Relaxed structures from a DFT study of these cases:
- an O vacancy with added N near the interface of amorphous HfO2 on amorphous InGa3Zn2O8
- an O vacancy near the interface of amorphous HfO2 on amorphous InGa3Zn2O8

They can include metastable forms and reference structures, such as a clean host or a free molecule. Learned potentials proposed many of the starting structures, and made any amorphous part.

A periodic cell (Ga30Hf40In10NO159Zn20, charge +3), relaxed in r2SCAN:
260
Lattice="11 0 0 0 11 0 0 0 25.96" pbc="T T T"
O 6.328 8.368 0.003
Ga 0.846 4.864 0.219
O 0.612 1.328 0.381
Ga 1.826 9.345 0.553
O 4.517 5.744 0.709
O 4.303 10.977 0.665
O 0.615 7.979 0.763
O 10.252 5.836 0.946
O 3.472 8.459 0.922
Zn 4.769 1.888 0.991
In 9.725 2.435 1.103
O 7.677 9.962 1.338
Zn 7.272 0.854 1.744
O 1.83 5.506 1.701
O 7.192 5.873 1.695
Zn 7.093 7.973 1.814
In 9.765 9.827 1.86
O 1.005 10.34 1.915
Ga 1.395 1.286 2.128
Zn 5.754 4.559 2.097
Ga 4.515 9.759 2.11
O 3.15 2.015 2.163
O 6.219 2.597 2.153
Ga 0.501 6.773 2.28
O 9.069 7.79 2.33
O 0.587 3.031 2.384
O 9.326 0.859 2.485
O 8.873 3.707 2.549
Ga 8.893 5.583 2.534
In 3.469 6.758 2.476
Zn 2.631 3.83 2.691
O 5.251 8.057 2.868
O 5.776 0.031 3.01
O 1.696 7.849 3.179
O 4.266 4.871 3.351
O 3.327 10.164 3.456
Zn 7.569 2.832 3.644
O 10.581 5.782 3.565
Zn 4.073 1.005 3.678
Ga 1.489 9.661 3.713
Ga 0.185 4.059 3.903
O 1.168 0.736 4.037
O 10.325 9.622 4.009
O 8.15 6.031 4.284
In 10.093 0.777 4.512
In 9.104 7.901 4.503
Ga 6.761 10.606 4.485
O 1.921 4.279 4.566
Ga 5.521 7.812 4.713
O 7.144 8.844 4.692
O 3.521 6.867 4.839
O 8.037 0.93 4.951
O 10.241 2.931 5.017
O 6.642 3.5 5.135
Ga 3.523 5.006 5.143
O 3.708 1.932 5.259
Ga 7.249 5.137 5.581
O 1.673 9.37 5.59
O 5.913 6.374 5.755
O 5.901 0.2 6.004
In 1.95 1.128 5.978
Ga 2.82 8.05 6.036
Zn 5.113 2.801 6.177
O 4.628 8.646 6.341
O 9.789 7.836 6.474
O 10.844 0.266 6.562
Zn 0.052 9.266 6.672
Ga 7.491 1.058 6.775
Ga 10.478 3.318 6.79
O 4.128 4.453 6.815
Ga 4.798 10.317 7.139
O 1.115 2.587 7.247
O 10.536 5.087 7.202
O 7.969 5.118 7.306
Zn 5.677 7.18 7.449
O 3.1 10.989 7.422
O 6.356 2.25 7.625
O 9.13 2.26 7.598
Ga 9.14 6.553 7.638
O 2.096 7.439 7.624
O 8.338 10.7 7.804
Zn 1.024 5.864 7.906
Ga 9.956 0.568 8.192
O 7.444 7.561 8.247
In 7.744 3.542 8.727
Ga 4.287 4.586 8.706
O 0.463 9.733 8.678
O 5.835 10.293 8.651
Zn 1.887 2.37 8.905
O 4.584 6.583 8.946
Ga 7.504 9.325 8.859
Ga 2.263 10.24 8.886
Zn 5.584 1.403 9.211
O 3.822 2.796 9.176
O 10.252 6.804 9.221
O 2.378 5.361 9.287
Ga 2.871 7.331 9.367
O 3.53 9.087 9.542
O 6.048 4.543 9.555
O 2.09 0.653 10.02
O 9.968 0.916 10.028
Ga 10.78 8.561 9.993
O 9 9.237 10.12
O 7.213 2.04 10.196
In 6.387 6.505 10.231
O 8.92 4.096 10.544
O 6.467 8.693 10.526
O 1.059 2.95 10.595
O 1.438 7.735 10.614
Ga 9.663 5.792 10.723
Ga 4.913 9.77 10.666
O 4.938 0.593 10.816
Ga 1.764 4.612 10.858
Ga 8.367 0.85 10.974
Zn 0.548 0.297 11.061
In 3.459 1.988 11.168
O 8.233 6.759 11.235
O 3.394 4.105 11.603
O 0.221 5.269 11.615
Zn 7.372 3.431 11.74
Ga 8.027 8.676 11.669
O 0.114 9.511 11.84
In 10.418 2.974 12.018
O 5.362 6.421 12.047
O 7.791 10.585 12.192
O 4.503 9.246 12.4
O 8.53 1.955 12.511
Ga 1.218 8.046 12.523
Ga 4 5.442 12.622
O 0.191 1.125 12.789
O 2.38 6.453 12.948
O 3.227 1.213 13.019
Zn 5.763 7.954 13.186
O 10.672 7.263 13.269
N 6.287 3.65 13.449
O 7.664 8.245 13.416
Zn 10.29 10.325 13.407
O 9.681 4.255 13.547
O 1.256 3.483 13.565
Zn 4.122 10.553 13.656
Hf 0.39 5.389 13.775
Hf 7.494 0.689 13.99
O 6.036 2.286 13.986
Hf 1.666 1.599 14.172
O 1.914 8.591 14.28
O 4.166 5.31 14.48
Zn 9.032 7.458 14.499
O 6.96 4.307 14.556
O 8.906 10.574 14.824
Hf 3.152 7.113 14.912
O 4.962 8.027 14.972
O 0.404 10.77 14.979
O 5.912 10.755 15.104
Hf 4.954 3.683 15.228
O 2.994 10.832 15.217
O 8.565 2.057 15.261
Hf 8.879 4.065 15.445
O 1.635 5.751 15.412
O 9.994 5.885 15.394
O 3.285 2.544 15.634
O 0.638 1.974 15.938
Hf 9.95 0.859 16.145
O 7.968 7.909 16.166
Hf 1.41 9.523 16.164
Hf 6.236 8.95 16.32
Hf 4.128 0.509 16.734
O 2.729 7.944 16.714
O 10.892 8.076 16.689
O 10.719 4.043 16.938
Hf 0.374 6.08 16.938
O 7.967 4.739 17.012
O 5.286 4.181 17.102
Hf 1.791 3.032 17.218
O 10.283 10.413 17.547
O 5.82 1.337 17.585
O 5.465 7.41 17.574
O 4.867 9.866 17.696
O 2.362 10.608 17.664
Hf 9.098 8.585 17.784
O 7.486 9.869 17.841
O 9.417 1.858 17.919
O 1.971 4.889 17.982
Hf 6.675 5.827 18
O 3.375 1.997 18.096
Hf 3.664 8.157 18.526
O 0.891 2.027 18.732
Hf 5.249 2.937 18.848
O 8.15 6.992 18.753
Hf 10.182 3.642 18.924
O 10.694 5.811 18.858
O 1.659 7.716 19.1
Hf 6.471 0.116 19.283
Hf 10.057 0.514 19.299
Hf 2.643 0.603 19.54
O 5.995 4.827 19.53
O 3.791 6.449 19.606
O 10.072 8.467 19.576
O 6.919 2.172 19.801
O 8.686 4.522 19.897
Hf 1.72 5.77 19.895
O 4.645 0.991 20.023
O 3.349 9.575 20.045
O 0.784 10.803 20.13
O 8.372 10.874 20.155
O 0.622 4.052 20.396
Hf 9.404 6.472 20.412
O 9.812 2.165 20.538
O 4.15 3.464 20.482
Hf 0.83 8.815 20.637
O 6.163 9.813 20.904
O 2.324 1.711 21.237
Hf 4.67 5.343 21.24
Hf 7.68 3.344 21.331
O 0.332 6.821 21.285
O 8.122 7.703 21.388
Hf 0.511 2.414 21.623
O 2.606 5.644 21.713
Hf 4.378 9.107 21.888
Hf 8.098 9.657 21.859
O 6.579 4.911 22.004
O 5.29 7.225 21.969
O 10.267 9.562 21.959
Hf 4.228 2.088 22.095
O 2.301 8.461 22.112
O 9.046 5.471 22.268
O 4.21 0.015 22.528
O 6.246 2.197 22.486
O 4.206 4.036 22.941
Hf 7.208 6.67 22.924
O 8.703 2.823 23
Hf 1.63 6.784 23.107
O 0.485 3.564 23.188
O 0.406 0.994 23.252
O 7.192 8.717 23.502
O 8.667 10.779 23.527
Hf 10.666 10.203 23.807
Hf 9.607 4.445 23.94
O 0.299 8.232 23.942
O 4.29 8.951 24.011
O 3.174 1.748 24.061
Hf 7.112 2.202 24.427
O 3.113 6.396 24.392
O 0.31 5.82 24.517
O 5.81 5.998 24.456
O 8.57 6.443 24.586
Hf 3.913 10.884 24.583
O 6.056 0.323 24.667
Hf 1.264 2.217 24.703
Hf 4.135 4.506 24.864
O 1.905 10.295 24.949
O 8.015 3.915 25.131
Hf 7.482 9.986 25.182
O 5.415 3.009 25.406
Hf 10.194 7.382 25.409
Hf 4.649 7.485 25.367
O 10.66 3.506 25.541
O 2.321 3.852 25.509
O 9.602 9.412 25.537
Zn 7.2 5.514 25.799
O 8.195 1.248 25.891

A periodic cell (Ga30Hf40In10NO159Zn20, charge +4, net moment 1 μB), relaxed in r2SCAN:
260
Lattice="11 0 0 0 11 0 0 0 25.96" pbc="T T T"
O 6.374 8.25 0.006
Ga 0.881 4.806 0.227
O 0.607 1.247 0.368
Ga 1.851 9.257 0.576
O 4.545 5.659 0.685
O 0.674 7.86 0.741
O 4.341 10.922 0.669
O 10.264 5.756 0.944
O 3.511 8.393 0.934
Zn 4.791 1.845 0.982
In 9.744 2.37 1.114
O 7.658 9.902 1.358
Zn 7.274 0.805 1.742
O 1.853 5.437 1.72
O 7.226 5.806 1.662
Zn 7.111 7.895 1.836
In 9.765 9.782 1.883
O 1.016 10.265 1.918
Ga 1.409 1.217 2.12
O 3.165 1.956 2.149
O 6.229 2.559 2.136
Zn 5.766 4.518 2.094
Ga 4.541 9.709 2.124
Ga 0.521 6.715 2.288
O 9.105 7.738 2.312
O 0.606 2.963 2.379
O 9.329 0.802 2.496
Ga 8.913 5.511 2.528
In 3.479 6.706 2.502
O 8.89 3.64 2.559
Zn 2.673 3.766 2.71
O 5.265 8 2.88
O 5.785 10.996 3.017
O 1.709 7.801 3.18
O 4.287 4.84 3.368
O 3.345 10.108 3.462
Zn 7.569 2.77 3.642
O 10.595 5.72 3.563
Zn 4.076 0.954 3.681
Ga 1.506 9.61 3.73
Ga 0.219 4.003 3.893
O 1.188 0.678 4.036
O 10.333 9.58 4.024
O 8.148 6.008 4.247
In 10.108 0.748 4.516
In 9.112 7.865 4.489
Ga 6.778 10.571 4.484
O 1.949 4.217 4.574
Ga 5.516 7.793 4.732
O 7.153 8.806 4.691
O 8.045 0.905 4.948
O 3.506 6.821 4.868
O 10.289 2.898 5.032
O 6.626 3.487 5.101
Ga 3.531 4.97 5.177
O 3.714 1.892 5.257
Ga 7.238 5.121 5.533
O 1.684 9.31 5.609
O 5.91 6.35 5.76
O 5.918 0.145 6.009
In 1.958 1.095 5.989
Ga 2.814 7.987 6.085
Zn 5.109 2.785 6.158
O 4.629 8.592 6.372
O 10.86 0.244 6.546
O 9.783 7.813 6.462
Zn 0.046 9.247 6.659
Ga 7.502 1.011 6.776
Ga 10.536 3.296 6.8
O 4.138 4.427 6.871
Ga 4.798 10.274 7.136
O 1.151 2.545 7.286
O 10.524 5.043 7.312
O 7.938 5.148 7.268
O 3.11 10.96 7.437
Zn 5.703 7.127 7.472
O 6.358 2.24 7.574
O 9.162 2.226 7.558
Ga 9.13 6.558 7.635
O 2.107 7.381 7.682
O 8.365 10.675 7.822
Zn 0.986 5.847 8.069
Ga 9.996 0.547 8.194
O 7.438 7.551 8.312
In 7.782 3.529 8.597
O 0.463 9.775 8.673
O 5.835 10.29 8.651
Ga 4.292 4.56 8.778
Ga 7.495 9.329 8.887
Ga 2.272 10.243 8.918
Zn 1.933 2.401 8.953
O 4.619 6.517 8.991
Zn 5.583 1.339 9.165
O 3.878 2.778 9.243
O 10.237 6.879 9.205
O 2.38 5.362 9.443
Ga 2.88 7.305 9.418
O 3.538 9.067 9.572
O 6.133 4.483 9.715
O 2.159 0.674 10.043
O 10.021 0.938 10.027
O 7.287 1.928 10.002
Ga 10.781 8.652 10.017
O 8.993 9.269 10.174
In 6.368 6.524 10.326
O 8.893 4.156 10.43
O 1.006 2.963 10.597
O 1.401 7.782 10.621
O 6.444 8.721 10.587
Ga 9.616 5.863 10.659
Ga 4.876 9.764 10.748
O 5.025 0.586 10.867
Ga 8.405 0.823 10.93
Ga 1.758 4.565 11.029
Zn 0.617 0.503 11.138
In 3.542 1.93 11.253
Zn 7.118 3.429 11.317
O 8.222 6.803 11.321
O 0.127 5.303 11.595
O 3.455 4.048 11.669
Ga 7.998 8.729 11.726
In 10.245 3.089 11.894
O 0.232 9.674 11.877
O 5.298 6.435 12.119
O 7.861 10.621 12.214
O 8.416 2.056 12.396
O 4.371 9.201 12.434
Ga 1.232 8.115 12.5
Ga 3.951 5.425 12.72
O 0.095 1.376 12.845
O 2.93 1 12.984
O 2.324 6.457 12.97
N 6.306 3.471 13.145
O 10.649 7.397 13.244
Zn 5.656 7.978 13.28
O 1.336 3.755 13.382
O 7.547 8.351 13.479
Zn 10.534 10.501 13.477
O 9.65 4.24 13.614
Hf 0.259 5.508 13.736
Zn 3.412 10.217 13.669
O 5.925 2.328 13.762
Hf 7.628 0.801 13.941
Hf 1.644 1.974 14.137
O 6.743 4.323 14.081
O 1.976 8.703 14.214
Zn 8.942 7.601 14.455
O 4.15 5.347 14.571
O 9.106 10.765 14.783
Hf 3.076 7.112 14.967
O 0.682 0.11 15.053
O 4.922 8.095 15.121
O 8.572 2.219 15.249
O 6.16 10.885 15.165
O 9.719 6.032 15.288
O 3.435 2.511 15.408
Hf 8.59 4.255 15.356
O 1.423 5.83 15.434
O 3.2 10.617 15.563
Hf 5.127 3.895 15.651
O 0.711 2.484 15.959
Hf 10.116 1.12 16.123
Hf 4.612 0.796 16.285
O 7.816 7.962 16.309
Hf 1.38 9.617 16.315
O 6.878 5.007 16.405
Hf 6.2 9.128 16.375
O 2.635 7.908 16.737
O 10.846 8.039 16.68
O 5.89 2.364 16.788
Hf 0.053 6.003 16.904
O 9.823 4.287 17.003
Hf 2.268 3.071 17.197
O 4.118 4.241 17.319
O 10.498 10.473 17.338
O 5.231 10.484 17.722
O 5.408 7.786 17.826
Hf 9.185 8.701 17.75
O 3.636 1.713 17.936
O 9.598 1.772 17.965
O 1.449 4.72 17.974
Hf 6.693 6.246 17.96
O 2.264 10.143 18
O 7.727 10.085 17.966
O 1.244 2.046 18.641
Hf 3.432 8.243 18.595
O 8.337 7.014 18.736
Hf 5.264 3.019 18.799
Hf 10.411 3.503 18.878
O 10.689 5.961 18.927
O 5.967 4.954 19.218
Hf 10.022 0.274 19.328
O 1.554 7.776 19.257
Hf 2.732 0.571 19.446
Hf 6.502 0.051 19.492
O 3.63 6.407 19.53
O 10.041 9.059 19.536
O 6.947 2.192 19.639
O 8.804 4.357 19.799
Hf 1.619 5.786 19.916
O 4.74 1.045 20.04
O 3.496 9.593 20.13
O 0.814 10.921 20.265
O 4.162 3.496 20.395
O 8.344 10.998 20.435
O 9.967 2.042 20.452
O 0.645 4.02 20.478
Hf 9.399 6.243 20.476
Hf 0.796 8.908 20.759
O 6.221 9.73 20.984
O 2.44 1.672 21.205
Hf 4.6 5.35 21.165
Hf 7.763 3.275 21.303
O 0.24 6.847 21.326
O 8.212 7.597 21.394
Hf 0.596 2.256 21.605
O 2.569 5.657 21.717
O 6.562 4.867 21.781
O 5.293 7.172 21.938
Hf 8.179 9.57 21.94
Hf 4.409 9.071 21.951
Hf 4.274 2.058 22.072
O 2.301 8.472 22.146
O 10.299 9.504 22.082
O 8.976 5.22 22.222
O 6.307 2.156 22.419
O 4.285 10.991 22.554
O 4.224 4.016 22.879
Hf 7.187 6.566 22.89
O 8.749 2.691 22.983
Hf 1.642 6.768 23.149
O 0.498 3.435 23.186
O 0.474 0.894 23.261
O 7.212 8.607 23.51
O 8.697 10.693 23.613
Hf 9.653 4.32 23.941
Hf 10.722 10.153 23.936
O 0.327 8.185 24.01
O 3.207 1.712 24.059
O 4.31 8.902 24.052
Hf 7.159 2.096 24.399
O 5.835 5.909 24.414
O 3.139 6.347 24.389
O 0.323 5.745 24.5
O 8.612 6.338 24.511
Hf 3.937 10.847 24.601
O 6.09 0.242 24.664
Hf 1.292 2.164 24.705
Hf 4.166 4.425 24.83
O 1.926 10.233 24.979
O 8.036 3.823 25.096
Hf 7.49 9.895 25.215
O 5.443 2.928 25.352
Hf 10.192 7.29 25.434
Hf 4.672 7.404 25.391
O 2.348 3.804 25.499
O 10.691 3.444 25.558
O 9.616 9.325 25.609
Zn 7.239 5.434 25.768
O 8.215 1.188 25.909

A periodic cell (Ga30Hf40In10NO159Zn20, charge +3, net moment 2 μB), relaxed in r2SCAN:
260
Lattice="11 0 0 0 11 0 0 0 25.96" pbc="T T T"
O 6.329 8.413 0.031
Ga 0.87 4.857 0.207
O 0.616 1.331 0.369
Ga 1.826 9.36 0.555
O 4.536 5.754 0.727
O 4.302 10.988 0.658
O 0.493 8.103 0.863
O 3.461 8.461 0.906
Zn 4.766 1.897 0.979
O 10.283 5.853 0.959
In 9.749 2.429 1.097
O 7.68 9.972 1.329
Zn 7.265 0.858 1.724
O 1.852 5.519 1.68
O 7.195 5.863 1.701
Zn 7.093 7.947 1.784
In 9.838 9.793 1.82
O 1.084 10.383 1.938
Ga 1.421 1.301 2.121
O 6.247 2.597 2.139
Zn 5.748 4.557 2.099
Ga 4.519 9.769 2.088
O 3.173 2.03 2.168
Ga 0.545 6.778 2.284
O 8.989 7.806 2.317
O 0.602 3.038 2.38
O 9.331 0.824 2.451
O 8.895 3.707 2.545
Ga 8.915 5.59 2.522
In 3.501 6.758 2.468
Zn 2.648 3.84 2.7
O 5.263 8.075 2.847
O 5.807 0.058 2.969
O 1.751 7.864 3.152
O 4.272 4.874 3.363
O 3.39 10.166 3.489
O 10.601 5.806 3.559
Zn 4.08 1.016 3.694
Zn 7.593 2.826 3.651
Ga 1.545 9.671 3.729
Ga 0.192 4.074 3.895
O 10.334 9.611 3.966
O 1.194 0.75 4.056
O 8.177 6.038 4.264
In 10.107 0.77 4.491
In 9.074 7.93 4.492
Ga 6.766 10.627 4.465
O 1.924 4.28 4.564
Ga 5.479 7.854 4.709
O 7.123 8.866 4.688
O 3.513 6.877 4.842
O 8.037 0.962 4.914
O 10.261 2.944 5.01
O 6.622 3.528 5.1
O 3.696 1.983 5.247
Ga 3.512 5.027 5.16
Ga 7.233 5.165 5.534
O 1.661 9.316 5.587
O 5.908 6.402 5.715
O 5.885 0.216 5.969
In 1.933 1.225 6.008
Ga 2.789 8.003 6.085
Zn 5.087 2.866 6.167
O 4.602 8.654 6.342
O 10.847 0.288 6.521
O 9.757 7.865 6.453
Zn 0.043 9.275 6.651
Ga 7.477 1.08 6.752
Ga 10.46 3.356 6.784
O 4.108 4.501 6.843
Ga 4.766 10.343 7.106
O 7.961 5.148 7.25
O 1.064 2.609 7.329
O 10.549 5.106 7.257
O 3.072 0.017 7.386
Zn 5.661 7.181 7.419
O 9.101 2.265 7.533
O 6.317 2.277 7.575
Ga 9.144 6.566 7.605
O 2.079 7.369 7.659
O 8.332 10.714 7.75
Ga 9.96 0.581 8.155
Zn 0.977 5.827 8.18
O 7.425 7.581 8.226
In 7.722 3.562 8.632
O 0.428 9.759 8.626
O 5.802 10.344 8.622
Ga 4.251 4.615 8.763
Ga 7.471 9.362 8.816
O 4.587 6.604 8.927
Ga 2.221 10.305 8.862
Zn 1.78 2.591 9.033
Zn 5.505 1.483 9.18
O 3.798 2.825 9.168
O 10.227 6.835 9.203
Ga 2.873 7.358 9.394
O 2.396 5.413 9.535
O 3.485 9.135 9.518
O 6.052 4.549 9.581
O 1.988 0.716 9.979
O 10.014 0.957 9.982
O 7.253 1.948 10.033
Ga 10.728 8.614 9.951
O 8.956 9.307 10.074
In 6.401 6.558 10.176
O 8.886 4.111 10.41
O 6.449 8.743 10.484
O 1.368 7.771 10.564
Ga 4.898 9.832 10.612
Ga 9.612 5.793 10.68
O 4.882 0.659 10.778
O 1.24 3.094 10.821
Ga 8.411 0.828 10.908
Zn 0.527 0.299 11.109
In 3.344 1.984 11.194
O 8.228 6.815 11.203
Ga 1.904 4.843 11.31
Zn 7.358 3.371 11.479
Ga 8.001 8.727 11.645
O 3.542 4.018 11.741
O 0.038 5.216 11.689
O 0.02 9.492 11.803
O 5.367 6.471 11.997
In 10.421 3.027 12.082
O 7.776 10.624 12.158
O 4.497 9.251 12.317
O 8.521 1.997 12.416
Ga 1.116 7.958 12.445
Ga 4.723 4.971 12.667
O 0.115 1.127 12.828
O 2.118 6.25 12.801
O 3.011 0.964 12.942
N 6.108 3.579 12.947
Zn 5.739 8.013 13.147
O 10.607 7.308 13.395
O 7.631 8.277 13.389
Zn 10.286 10.254 13.422
O 1.201 3.482 13.62
Zn 3.49 10.162 13.574
O 9.593 4.199 13.721
Hf 7.508 0.763 13.935
O 6.081 2.58 13.874
Hf 0.254 5.391 13.858
O 2.061 8.632 13.969
Hf 1.619 1.604 14.175
O 4.227 5.315 14.446
Zn 8.97 7.468 14.521
Hf 3.101 7.042 14.705
O 8.865 10.62 14.754
O 4.89 8.058 14.912
O 0.377 10.699 14.982
O 5.96 10.97 15.137
O 8.509 2.102 15.266
Hf 5.144 3.857 15.372
O 1.62 5.768 15.359
O 2.932 10.765 15.367
O 3.558 2.498 15.549
O 6.966 4.853 15.568
O 9.952 5.887 15.556
Hf 8.823 4.125 15.659
O 0.719 1.881 15.999
Hf 9.935 0.852 16.103
O 7.942 7.883 16.152
Hf 1.393 9.487 16.25
Hf 4.447 0.618 16.414
Hf 6.161 8.835 16.351
O 2.68 7.84 16.571
O 10.876 8.053 16.727
O 10.89 4.024 16.956
Hf 0.488 6.097 17.01
Hf 1.821 2.973 17.29
O 5.13 4.154 17.282
O 4.732 9.874 17.52
O 10.146 10.389 17.497
O 5.944 1.334 17.634
O 5.485 7.335 17.556
O 8.371 4.339 17.651
Hf 9.06 8.531 17.786
O 9.481 1.83 17.869
Hf 6.782 5.645 17.863
O 7.384 9.76 17.883
O 2.08 10.242 17.898
O 3.419 1.821 18
O 2.067 4.872 17.994
Hf 3.618 8.137 18.433
O 0.961 1.913 18.75
O 8.163 6.891 18.703
Hf 5.244 2.871 18.911
Hf 10.01 3.665 18.852
O 10.689 5.791 18.874
O 1.651 7.627 19.047
Hf 6.523 0.097 19.299
Hf 10.131 0.491 19.258
Hf 2.684 0.503 19.462
O 6.101 4.79 19.51
O 3.824 6.466 19.609
O 10.075 8.455 19.567
O 6.955 2.14 19.837
Hf 1.749 5.702 19.908
O 4.678 0.985 20.03
O 3.425 9.504 20.021
O 8.426 10.843 20.122
O 8.802 4.549 20.199
O 0.789 10.797 20.226
O 0.667 4.008 20.345
O 9.824 2.135 20.473
O 4.143 3.482 20.483
Hf 9.425 6.495 20.452
Hf 0.856 8.786 20.581
O 6.193 9.829 20.928
O 2.36 1.656 21.185
Hf 4.719 5.374 21.201
Hf 7.637 3.32 21.337
O 0.367 6.809 21.287
O 8.061 7.709 21.34
Hf 0.542 2.386 21.521
O 2.651 5.649 21.725
Hf 8.128 9.652 21.829
Hf 4.405 9.091 21.861
O 6.611 4.93 22.028
O 5.303 7.226 21.994
O 10.274 9.481 21.97
Hf 4.198 2.07 22.081
O 2.308 8.469 22.093
O 9.105 5.676 22.438
O 6.218 2.189 22.523
O 4.219 10.997 22.526
O 4.223 4.033 22.933
O 8.694 2.84 22.983
Hf 7.242 6.688 22.953
O 0.46 3.522 23.143
Hf 1.649 6.799 23.088
O 0.426 0.971 23.226
O 7.211 8.734 23.501
O 8.683 10.797 23.5
Hf 10.688 10.191 23.779
Hf 9.645 4.42 23.916
O 3.173 1.742 24.042
O 0.355 8.234 23.984
O 4.303 8.944 24.012
Hf 7.093 2.214 24.418
O 3.115 6.401 24.414
O 0.327 5.817 24.522
O 5.812 6.004 24.471
Hf 3.915 10.875 24.565
O 6.064 0.331 24.671
Hf 1.257 2.206 24.664
O 8.515 6.537 24.713
Hf 4.136 4.51 24.833
O 1.915 10.299 24.949
O 8.042 3.909 25.128
Hf 7.506 9.999 25.131
O 5.423 3.021 25.411
Hf 10.203 7.372 25.403
Hf 4.647 7.482 25.359
O 10.677 3.511 25.541
O 2.33 3.841 25.485
O 9.6 9.434 25.517
Zn 7.199 5.484 25.805
O 8.179 1.234 25.913
